Relaxed structures: P63mc PbI2(0001) [4H polytype] on P212121 BeO2H2(101)

2 cells of PbI2(0001) on 1 of BeO2H2(101), with [11-20] along [010]; the film is strained by +4.2% and −0.1% in the plane and −2.3% along its normal. The learned potential PET-MAD placed the film on the substrate, for up to three pairs of terminations. DFT then relaxed up to 6 Å on each side of the interface, with the rest of the substrate held and the rest of the film rigid, and the same atoms of each slab alone.

The interface (20 Be, 40 H, 16 I, 40 O and 8 Pb atoms), relaxed in r2SCAN+rVV10:
124
Lattice="4.5644 0 0 0 8.2491 0 0 0 60.48" pbc="T T F"
H 0.233 6.666 7.724
O 4.046 6.993 8.215
H 2.451 4.938 8.46
H 4.278 0.174 8.715
O 4.24 1.011 9.301
H 4.12 3.844 9.411
O 2.675 4.994 9.392
O 0.467 3.542 9.58
Be 3.635 6.351 9.592
Be 0.722 2.034 9.68
Be 1.35 4.705 10.311
H 1.782 7.224 10.279
O 2.721 7.423 10.439
Be 3.232 0.699 10.52
O 0.376 5.989 10.504
O 1.944 1.692 10.602
H 2.094 2.497 11.139
H 0.281 6.143 11.46
H 0.487 0.843 11.728
O 1.824 4.2 11.785
O 4.107 0.942 11.916
H 2.765 4.224 12.032
H 2.607 7.22 12.22
H 4.245 2.687 12.484
O 4.152 3.489 13.028
Be 0.917 4.402 13.136
O 2.695 7.368 13.185
O 0.455 5.956 13.306
Be 3.648 0.448 13.403
H 4.073 6.193 13.397
H 1.791 1.334 14.063
Be 1.366 7.079 14.058
O 2.737 1.571 14.154
O 0.413 0.159 14.276
Be 3.199 3.125 14.325
O 1.87 4.038 14.432
H 1.95 4.854 14.971
H 0.332 0.302 15.243
H 0.491 3.349 15.407
O 1.827 6.577 15.538
O 4.11 3.331 15.66
H 2.773 6.559 15.791
H 2.614 1.356 15.956
H 4.232 5.054 16.227
O 4.152 5.87 16.766
O 2.695 1.5 16.922
Be 0.917 6.783 16.874
O 0.455 0.088 17.044
H 4.073 0.325 17.135
Be 3.648 2.829 17.141
Be 1.366 1.211 17.795
H 1.791 3.715 17.801
O 2.737 3.952 17.892
O 0.413 2.54 18.014
Be 3.199 5.506 18.063
O 1.87 6.419 18.17
H 1.95 7.235 18.709
H 0.332 2.684 18.981
H 0.491 5.73 19.145
O 1.827 0.709 19.276
O 4.11 5.712 19.398
H 2.773 0.691 19.529
H 2.614 3.737 19.694
H 4.232 7.436 19.965
O 4.152 0.002 20.504
Be 0.917 0.915 20.611
O 2.695 3.881 20.66
O 0.455 2.469 20.782
H 4.073 2.706 20.872
Be 3.648 5.21 20.879
Be 1.366 3.592 21.533
H 1.791 6.096 21.539
O 2.737 6.333 21.63
O 0.413 4.921 21.752
Be 3.199 7.887 21.8
O 1.87 0.551 21.908
H 1.96 1.352 22.456
H 0.325 5.076 22.713
H 0.496 8.049 22.904
O 1.827 3.111 23.019
O 4.118 8.064 23.148
H 2.774 3.196 23.198
H 2.532 6.135 23.485
H 4.398 1.533 23.796
O 4.251 2.34 24.33
Be 0.953 3.347 24.417
O 2.636 6.289 24.441
O 0.433 4.863 24.551
Be 3.618 7.578 24.62
H 4.051 5.065 24.663
O 2.726 0.517 25.271
Be 3.042 2.011 25.267
Be 1.337 5.95 25.384
H 1.837 0.222 25.524
O 1.981 3.039 25.613
O 0.344 7.264 25.574
H 2.051 3.83 26.212
H 0.203 7.486 26.503
O 1.906 5.388 26.784
H 2.823 5.668 26.871
I 4.162 3.296 28.358
I 1.882 8.225 28.653
Pb 1.83 5.159 29.656
Pb 4.17 1.071 30.682
I 4.146 6.274 31.764
I 1.877 2.78 32.086
I 4.16 3.986 35.267
I 1.878 8.111 35.267
Pb 1.877 2.575 37.096
Pb 4.159 6.699 37.096
I 4.163 1.171 38.92
I 1.881 5.296 38.92
I 4.158 3.891 42.166
I 1.876 8.016 42.166
Pb 4.161 1.181 43.994
Pb 1.879 5.305 43.994
I 1.879 2.587 45.82
I 4.161 6.712 45.82
I 4.167 4.066 49.083
I 1.884 8.191 49.083
Pb 1.884 2.651 50.902
Pb 4.166 6.775 50.902
I 4.168 1.232 52.736
I 1.886 5.357 52.736

The strained slab of P63mc PbI2(0001) [4H polytype] alone (16 I and 8 Pb atoms), relaxed in r2SCAN+rVV10:
24
Lattice="4.5644 0 0 0 8.2491 0 0 0 38.4" pbc="T T F"
I 4.161 3.809 7.002
I 1.879 7.934 7.002
Pb 4.16 1.103 8.838
Pb 1.878 5.227 8.838
I 1.878 2.519 10.658
I 4.16 6.644 10.658
I 4.163 3.985 13.929
I 1.881 8.109 13.929
Pb 1.879 2.573 15.758
Pb 4.162 6.697 15.758
I 4.166 1.169 17.583
I 1.883 5.294 17.583
I 4.161 3.889 20.828
I 1.878 8.014 20.828
Pb 4.163 1.179 22.657
Pb 1.881 5.303 22.657
I 1.881 2.585 24.483
I 4.164 6.71 24.483
I 4.169 4.064 27.746
I 1.887 8.189 27.746
Pb 1.887 2.649 29.565
Pb 4.169 6.773 29.565
I 4.171 1.23 31.398
I 1.888 5.355 31.398
